Relaxed structures: amorphous Pb50Ti44Te6 oxide

A learned potential made each cell by melting and quenching, and DFT then relaxed it at 0 K.

A cell of the glass, with its volume free (O60Pb20Te2Ti18), relaxed in r2SCAN+rVV10:
100
Lattice="11.6703 0 0 0 11.6703 0 0 0 11.6703" pbc="T T T"
O 9.624 1.604 0.034
O 5.548 10.165 0.029
O 6.213 4.683 0.059
O 7.559 7.416 0.112
O 10.378 7.271 0.188
Pb 4.977 2.091 0.29
Ti 3.003 5.023 0.345
O 1.295 5.518 0.291
O 0.408 2.809 0.392
Pb 5.136 7.751 0.698
O 9.268 9.486 0.82
Ti 2.161 10.552 0.836
O 3.045 8.928 0.967
O 0.458 9.366 1.014
O 0.623 0.243 1.213
O 3.542 0.115 1.317
Pb 10.883 4.64 1.251
Ti 9.079 7.68 1.294
O 8.482 5.725 1.626
O 6.391 0.507 1.713
O 3.239 3.658 1.79
Ti 5.174 10.873 1.76
O 3.544 6.126 1.897
Pb 1.574 7.495 2.01
O 5.934 9.249 2.444
Pb 1.698 2.003 2.526
O 9.971 7.781 2.976
O 1.853 10.273 3.03
Pb 11.07 10.497 3.025
Pb 7.352 4.475 3.32
Ti 3.46 4.838 3.287
O 8.67 2.375 3.459
O 11.416 3.567 3.579
O 4.732 10.999 3.73
O 1.963 5.334 4.036
O 7.779 10.903 4.049
Ti 6.524 9.654 4.182
Pb 6.776 1.225 4.263
Ti 10.247 2.39 4.315
O 3.488 2.905 4.32
O 4.906 5.432 4.298
Ti 3.048 10.569 4.344
O 11.262 0.864 4.369
Ti 9.153 7.3 4.547
O 8.805 5.517 4.623
O 7.533 8.141 4.565
O 2.282 0.314 5.329
O 3.139 9.11 5.347
O 0.163 10.107 5.339
Pb 1.078 8.001 5.434
Pb 0.441 4.571 5.573
O 6.653 3.763 5.789
O 10.211 7.719 5.912
O 5.965 9.945 5.939
Ti 0.441 0.02 6.014
Te 3.221 2.207 6.046
O 10.039 3.024 6.036
Ti 5.195 4.758 5.992
O 1.393 2.569 6.304
O 7.827 1.081 6.576
Pb 8.276 10.126 6.755
O 3.754 3.908 6.875
O 10.525 0.51 6.961
Pb 4.791 8.466 7.045
Pb 8.079 5.293 7.106
O 5.765 5.934 7.183
Ti 9.217 1.884 7.31
O 1.196 7.765 7.588
O 7.568 8.054 7.691
O 0.887 11.14 7.822
Pb 10.769 7.56 8.269
Pb 6.197 1.469 8.406
O 8.434 3.242 8.415
O 10.117 9.829 8.418
O 3.976 10.18 8.604
Ti 10.911 11.378 8.759
O 6.84 10.961 8.944
Pb 2.624 0.45 9.047
O 9.473 1.104 9.087
Pb 5.092 4.89 9.561
O 7.471 6.122 9.644
Te 7.596 8.045 9.583
Pb 2.392 8.368 9.565
O 5.752 8.419 9.72
O 0.438 1.351 9.821
Ti 5.317 10.494 9.835
Pb 1.045 3.637 10.004
O 0.222 8.475 10.06
O 4.781 0.586 10.185
Ti 8.766 2.569 10.226
O 7.111 2.031 10.515
O 3.161 3.555 10.739
O 2.15 10.706 10.717
O 10.762 10.988 10.732
O 3.806 6.191 10.79
O 9.138 4.233 11.023
Ti 10.933 9.191 11.394
Ti 11.389 1.078 11.508
Ti 7.773 5.455 11.549
Pb 8.037 11.37 11.667

A cell of the glass, with its volume free (O60Pb20Te3Ti17), relaxed in r2SCAN+rVV10:
100
Lattice="11.5934 0 0 0 11.5934 0 0 0 11.5934" pbc="T T T"
Pb 7.897 7.022 0.099
O 10.434 7.412 0.111
Ti 10.605 9.373 0.107
O 10.644 11.383 0.215
Te 6.845 3.241 0.304
Ti 2.733 5.294 0.264
Te 5.277 10.892 0.298
Ti 0.499 3.424 0.532
O 8.569 9.515 0.488
Ti 9.752 1.355 0.707
Pb 1.436 11.363 0.906
O 1.499 2.078 1.142
O 5.469 0.933 1.188
O 4.104 4.453 1.305
O 3.359 6.911 1.41
O 1.164 4.837 1.477
O 10.432 2.719 1.637
O 6.312 6.316 1.71
O 4.518 9.998 1.945
O 8.683 0.301 1.977
O 10.549 9.302 2.023
O 8.76 6.536 2.245
Ti 4.616 6.002 2.263
Ti 8.816 10.085 2.293
Pb 10.972 6.898 2.626
O 7.16 9.094 2.776
Pb 8.507 4.24 3.122
Pb 6.639 1.309 3.218
Ti 7.302 7.219 3.33
Ti 5.255 9.485 3.519
Pb 3.127 3.215 3.641
O 5.388 7.537 3.806
O 4.139 5.235 3.926
Pb 1.591 9.356 3.897
O 9.235 10.316 4.128
O 6.93 5.573 4.346
O 5.869 11.093 4.253
Pb 11.508 2.967 4.393
O 10.092 4.94 4.483
O 1.204 11.419 4.6
O 4.924 2.26 4.72
O 8.47 7.621 4.684
O 11.098 8.197 4.685
O 3.833 9.461 4.728
O 7.602 2.898 5.246
Ti 5.12 6.081 5.319
Ti 9.557 9.074 5.384
O 1.845 3.334 5.542
Pb 4.16 0.167 5.64
O 10.684 1.472 5.889
Ti 0.179 0.032 6.068
Ti 6.075 2.937 6.13
Pb 8.502 5.676 6.114
O 3.631 6.864 6.092
Pb 8.476 0.512 6.23
O 1.639 8.901 6.228
O 7.82 9.692 6.313
O 5.134 4.584 6.372
Pb 0.373 6.916 6.355
O 10.524 10.354 6.532
O 6.352 7.078 6.594
Ti 3.391 8.513 6.75
O 5.894 1.165 6.967
O 9.743 7.701 6.966
Ti 6.625 8.763 7.223
O 4.972 9.561 7.192
O 1.176 0.389 7.573
Pb 2.374 3.766 7.721
O 6.72 3.356 7.931
O 0.362 2.891 8.473
O 2.874 8.218 8.467
O 8.067 1.06 8.557
Ti 6.38 1.646 8.728
O 3.747 2.145 8.651
Ti 9.365 7.808 8.735
O 7.531 8.61 8.845
Pb 0.724 9.398 8.832
Pb 3.384 11.545 8.81
Pb 5.789 5.257 8.87
O 11.384 7.191 8.921
Te 11.586 1.212 9.184
O 8.852 6.211 9.251
Pb 9.465 3.892 9.484
O 9.999 9.309 9.763
O 5.716 0.301 9.926
Pb 8.092 10.676 10.021
O 1.522 0.72 10.205
O 5.904 3.067 10.295
O 4.046 5.707 10.458
Ti 11.563 6.472 10.612
Pb 3.621 7.93 10.65
O 10.851 2.187 10.798
O 1.941 3.918 10.848
O 10.981 4.8 10.874
O 1.696 6.754 11.012
Pb 3.524 2.3 11.066
O 0.758 9.391 11.191
O 7.929 4.614 11.253
O 3.526 11.079 11.268
O 8.137 1.932 11.439

A cell of the glass, with its volume free (O60Pb20Te2Ti18), relaxed in r2SCAN+rVV10:
100
Lattice="11.5359 0 0 0 11.5359 0 0 0 11.5359" pbc="T T T"
Te 8.82 11.482 0.164
O 5.218 5.34 0.546
O 7.174 0.784 0.667
O 0.111 3.687 0.657
O 10.142 1.669 0.973
O 1.302 9.267 0.965
Pb 2.306 4.566 1.064
Pb 2.983 0.423 1.242
Ti 2.702 8.318 1.356
O 3.957 9.818 1.534
O 1.717 6.596 1.795
Pb 6.565 9.459 1.759
O 6.788 3.095 1.946
O 6.948 6.763 2.126
Ti 10.894 2.884 2.418
Te 5.44 5.584 2.44
O 4.156 6.967 2.597
Pb 10.629 7.215 2.594
O 4.819 1.006 2.689
Ti 6.497 1.45 2.832
O 8.447 8.834 3.056
O 0.779 2.163 3.17
O 10.813 4.611 3.231
Pb 9.81 10.827 3.23
O 7.343 11.28 3.19
O 2.812 4.656 3.265
O 9.433 2.275 3.361
O 2.382 8.504 3.544
Ti 2.536 6.427 3.732
O 5.918 9.169 3.841
Pb 8.089 3.976 3.965
O 10.993 8.978 4.029
Pb 3.944 10.325 3.973
Ti 7.652 7.488 4.106
O 9.128 6.53 4.331
O 0.744 6.693 4.336
O 6.155 6.301 4.517
O 6.659 2.143 4.557
Pb 2.479 2.763 4.557
Ti 1.053 8.765 4.791
Ti 7.14 10.271 4.883
Ti 11.154 5.121 5.062
O 1.272 10.58 5.21
O 8.876 10.833 5.331
O 3.413 6.576 5.443
O 1.041 4.233 5.536
Pb 10.349 1.604 5.574
O 7.566 8.521 5.711
O 9.794 3.902 5.783
O 4.812 4.181 6.032
O 3.948 9.161 6.029
O 5.987 11.074 6.006
Ti 5.245 5.861 6.069
O 1.128 1.671 6.379
Pb 5.49 2.073 6.484
Pb 9.732 8.902 6.477
O 10.776 6.263 6.625
O 1.268 8.161 6.576
Ti 1.683 0.012 6.694
O 3.489 0.216 6.754
O 6.938 5.994 7.093
Ti 3.14 7.802 7.067
Ti 4.628 10.311 7.338
O 4.736 6.939 7.62
Pb 9.142 4.962 7.736
O 9.835 1.399 7.766
Ti 0.389 6.873 8
Pb 1.29 3.289 8.135
Ti 6.736 7.59 8.104
O 6.195 9.387 8.05
O 0.667 11.126 8.163
O 9.472 10.351 8.271
Pb 7.576 0.015 8.357
O 2.192 6.725 8.402
O 3.503 9.237 8.434
O 8.466 7.824 8.558
O 3.275 2.477 8.746
O 5.049 0.067 8.894
Ti 10.667 0.34 8.934
O 11.432 5.365 8.98
O 11.073 8.085 9.064
Ti 3.827 1.136 9.782
O 0.096 1.894 9.759
Ti 9.516 9.001 9.825
Pb 4.034 6.05 9.927
O 6.099 7.245 9.871
Pb 1.402 9.534 10.146
O 9.131 1.154 10.251
Pb 4.981 9.476 10.386
O 7.921 10.27 10.433
O 10.601 10.48 10.495
O 2.701 11.443 10.5
O 9.481 4.122 10.63
Ti 10.514 2.67 11.008
Pb 10.933 5.87 11.061
O 3.325 7.811 11.182
O 9.208 7.875 11.216
Pb 6.482 2.815 11.335
Pb 7.547 6.219 11.326
O 4.448 1.798 11.37

A cell of the glass, with its volume free (O60Pb20Te3Ti17), relaxed in r2SCAN+rVV10:
100
Lattice="11.5959 0 0 0 11.5959 0 0 0 11.5959" pbc="T T T"
O 11.37 4.628 0.046
Pb 9.374 9.824 0.341
O 4.001 1.063 0.497
Pb 2.054 8.666 0.69
Pb 5.626 10.884 0.702
Pb 10.709 1.385 0.867
Ti 7.09 5.424 0.928
O 6.818 7.326 0.974
O 8.628 4.481 1.337
Te 1.194 5.058 1.253
O 8.408 0.644 1.535
O 0.59 6.823 1.547
O 3.615 4.088 1.753
Pb 9.904 7.061 1.923
O 4.298 9.639 2.042
O 5.875 0.681 2.614
O 6.265 5.234 2.604
Pb 3.81 1.712 2.875
O 10.422 2.635 2.866
O 1.603 9.373 2.948
Ti 9.194 3.896 2.992
Ti 4.435 4.845 3.091
O 3.943 6.698 3.104
Pb 6.181 7.825 3.067
O 10.576 9.018 3.227
Te 7.652 0.705 3.262
O 7.706 9.95 3.317
O 7.654 2.705 3.358
O 10.444 5.374 3.366
Ti 3.274 9.795 3.514
Pb 0.202 0.066 4.01
O 8.574 7.34 3.981
O 5.072 3.244 4.055
O 3.237 11.389 4.335
Ti 0.353 8.597 4.444
Ti 8.937 9.254 4.432
Pb 0.644 3.807 4.512
O 3.038 4.84 4.54
O 1.312 7.026 4.509
O 8.48 4.617 4.675
Ti 6.684 3.981 4.77
Ti 3.045 6.748 4.758
O 3.714 8.675 4.936
O 9.807 11.007 4.868
Ti 9.628 6.125 5.129
O 5.76 5.461 5.25
O 10.562 7.877 5.526
O 0.918 9.965 5.491
O 11.177 1.6 5.692
O 11.11 5.093 5.968
O 8.158 9.118 6.119
O 7.726 0.543 6.254
Ti 9.639 0.668 6.317
O 6.714 3.217 6.432
Pb 5.999 7.567 6.479
Pb 4.022 4.264 6.603
O 3.533 6.503 6.558
Pb 3.177 10.304 6.566
O 1.586 3.603 6.708
O 8.856 6.235 6.778
Pb 1.282 1.45 7.325
O 5.341 0.637 7.388
Ti 7.212 1.779 7.473
O 9.049 2.199 7.599
Ti 0.507 4.897 7.574
Pb 9.558 8.278 7.578
O 10.17 11.378 7.749
O 1.256 6.475 7.864
O 4.276 8.637 7.912
Ti 3.129 7.272 8.405
Pb 6.753 10.342 8.353
Pb 8.353 4.84 8.494
O 7.197 7.275 8.45
O 10.645 4.622 8.799
Ti 4.808 1.096 9.029
O 11.506 1.827 9.009
O 6.008 2.492 9.141
O 7.836 0.634 9.158
O 4.116 6.037 9.203
Ti 9.667 1.032 9.261
O 2.98 1.362 9.341
O 1.424 4.098 9.264
Pb 0.589 10.224 9.571
O 2.067 8.194 9.659
O 5.273 11.222 9.919
Ti 0.016 3.416 10.065
Pb 0.208 6.847 10.139
Te 6.762 7.523 10.321
O 7.83 9.102 10.342
O 10.169 11.353 10.488
O 9.623 2.456 10.607
Pb 3.789 4.288 10.569
O 8.067 6.206 10.706
Ti 2.468 1.102 11.119
Pb 7.234 2.346 11.217
O 11.388 8.929 11.217
O 1.692 11.109 11.342
O 6.086 4.451 11.447
O 1.197 2.4 11.481
O 2.275 5.779 11.498

A cell of the glass, with its volume free (O60Pb20Te2Ti18), relaxed in r2SCAN+rVV10:
100
Lattice="11.7475 0 0 0 11.7475 0 0 0 11.7475" pbc="T T T"
Pb 5.567 4.838 0.011
Ti 8.583 5.951 0.25
O 6.852 6.771 0.25
O 11.093 1.061 0.382
Ti 7.463 8.741 0.391
Pb 10.769 9.931 0.393
O 7.96 10.571 0.821
O 1.417 5.831 0.912
O 10.373 5.914 0.855
Pb 8.428 2.137 1.024
Ti 3.059 7.024 1.388
O 4.11 8.486 1.37
Pb 3.866 10.741 1.527
Ti 0.087 7.137 1.605
O 1.012 10.816 1.679
Ti 0.279 0.732 1.883
O 10.358 3.268 1.861
Pb 3.395 3.146 2.338
O 8.335 5.503 2.333
O 7.614 8.586 2.319
O 10.753 8.561 2.293
O 1.493 1.968 2.382
O 6.849 3.162 2.484
O 3.846 5.924 2.535
O 1.66 7.831 2.492
Ti 10.088 4.909 2.581
Ti 7.596 10.528 2.628
O 4.691 1.428 2.937
O 5.813 10.62 2.879
O 7.874 0.718 2.963
O 11.387 5.996 3.225
O 11.005 0.706 3.394
Pb 5.665 7.305 3.36
Ti 6.321 1.589 3.623
O 3.281 10.507 3.614
Pb 1.127 9.751 3.733
Pb 9.279 8.02 3.841
Ti 7.588 4.239 3.877
O 8.832 10.24 4.033
Pb 0.308 2.774 4.262
O 9.388 4.183 4.321
Pb 2.267 6.03 4.55
O 2.707 3.4 4.551
O 6.868 5.634 4.715
Ti 4.817 10.722 4.711
Pb 9.342 0.55 4.843
O 6.962 2.788 4.955
O 6.038 0.342 5.125
O 5.515 9.052 5.075
O 4.311 6.796 5.326
O 2.164 8.247 5.864
O 0.295 1.397 6.111
O 3.806 10.357 6.234
Ti 3.23 3.176 6.298
Ti 4.089 8.433 6.25
Pb 9.789 5.39 6.489
O 11.013 9.119 6.537
O 3.806 1.453 6.552
O 4.9 3.794 6.558
O 2.478 5.071 6.699
Pb 5.866 5.698 6.797
Pb 6.089 1.819 6.978
Ti 0.848 8.236 7.124
Te 9.372 9.771 7.29
O 0.378 6.503 7.374
O 11.361 3.948 7.498
Ti 11.719 2.121 7.688
O 1.869 2.878 7.717
O 8.248 4.417 7.732
O 8.644 8.101 7.669
Pb 2.731 11.628 7.823
O 10.021 1.202 7.928
O 4.612 7.953 7.89
Ti 1.302 4.891 8.021
O 1.533 8.849 8.601
O 7.602 11.655 8.722
O 10.021 10.245 8.97
O 4.306 10.636 9.092
O 2.78 4.48 9.319
Pb 6.958 7.501 9.276
Te 9.161 0.612 9.499
O 0.595 1.789 9.486
Ti 8.009 4.257 9.523
O 6.303 4.811 9.611
O 3.688 1.561 9.68
Ti 2.341 2.611 9.657
O 8.404 2.386 9.818
O 0.672 5.621 9.85
Pb 10.907 7.378 9.812
Pb 3.555 8.676 9.82
O 8.958 5.84 10.058
Pb 5.802 11.54 10.333
O 6.337 9.267 10.758
Ti 2.049 5.201 11.008
Pb 11.256 3.139 11.303
O 1.897 3.363 11.415
O 3.571 6.229 11.385
O 8.983 8.088 11.498
O 8.009 4.241 11.685
O 0.241 8.05 11.715

A cell of the glass, with its volume free (O60Pb20Te2Ti18), relaxed in r2SCAN+rVV10:
100
Lattice="11.6062 0 0 0 11.6062 0 0 0 11.6062" pbc="T T T"
O 9.571 0.29 0.205
O 4.982 4.923 0.201
Ti 0.463 6.452 0.189
O 9.365 3.13 0.328
O 7.897 9.876 0.272
Te 3.322 9.002 0.357
O 6.676 7.483 0.47
Pb 4.572 0.603 0.689
O 7.224 1.297 0.713
O 4.867 9.911 1.043
Pb 1.113 2.221 1.201
Ti 9.753 4.756 1.237
O 7.508 4.852 1.237
Ti 5.989 6.027 1.202
Ti 9.116 1.5 1.429
Pb 2.942 5.156 1.496
O 2.517 0.393 1.59
O 11.502 4.449 1.61
O 4.269 7.066 1.656
O 1.105 6.951 1.792
O 10.839 1.547 2.235
Pb 9.865 10.085 2.72
O 8.284 2.715 2.84
O 8.349 0.203 2.9
O 5.415 0.3 2.899
O 5.898 3.087 3.034
O 9.232 5.172 3.024
Pb 6.367 9.82 3.116
Ti 7.485 4.345 3.193
O 6.031 5.919 3.181
Ti 6.841 1.471 3.34
O 1.483 2.077 3.541
Ti 4.512 7.166 3.531
Pb 2.615 11.397 3.662
Pb 1.306 8.083 3.759
O 4.171 8.951 3.804
O 2.996 6.337 3.948
O 0.006 11.142 3.893
Ti 11.505 1.334 4.003
Pb 11.346 4.751 4.069
Pb 3.867 3.403 4.284
O 11.17 6.98 4.426
O 10.104 2.315 4.79
O 9.643 9.148 4.841
O 6.539 1.434 5.138
O 7.372 4.414 5.068
O 7.661 7.395 5.197
O 5.035 7.19 5.431
O 5.905 10.202 5.381
O 3.71 1.556 5.7
O 1.698 5.207 5.749
Ti 6.495 5.963 5.698
Te 9.533 7.457 5.717
Ti 5.18 0.241 5.933
O 4.676 4.818 5.862
Ti 4.281 9.002 5.962
O 0.535 1.314 6.057
Ti 3.229 6.09 6.127
O 2.703 7.963 6.14
O 3.601 10.679 6.345
Ti 10.415 2.231 6.527
Pb 11.251 10.281 6.52
O 9.743 0.28 6.875
Ti 2.201 1.576 6.929
O 11.003 3.977 6.879
Pb 6.651 3.016 6.959
O 9.509 8.612 7.342
O 8.773 2.515 7.428
O 2.188 3.227 7.428
O 6.889 5.817 7.384
O 5.782 0.46 7.545
Ti 0.849 5.042 7.475
Pb 7.383 9.754 7.505
O 5.029 8.657 7.62
O 0.176 6.669 7.773
O 2.864 5.815 7.972
O 2.227 0.648 8.477
Ti 9.174 0.899 8.583
Pb 1.657 8.09 8.724
O 0.058 9.94 8.854
Pb 4.184 10.703 8.868
O 10.745 1.711 8.974
Pb 5.464 6.805 8.976
O 0.681 4.366 9.27
Pb 10.123 3.943 9.403
O 8.846 10.828 9.374
O 7.07 8.404 9.508
Pb 2.871 4.097 9.592
O 7.855 1.516 9.733
Pb 9.909 8.639 9.748
Pb 0.712 0.031 10.101
O 6.117 10.908 10.439
O 4.452 8.395 10.587
O 0.525 7.914 10.775
O 2.762 10.448 10.884
Ti 7.822 11.574 10.937
Ti 6.479 9.065 11.096
Pb 6.952 3.275 11.159
O 2.014 5.613 11.173
O 10.185 6.018 11.598
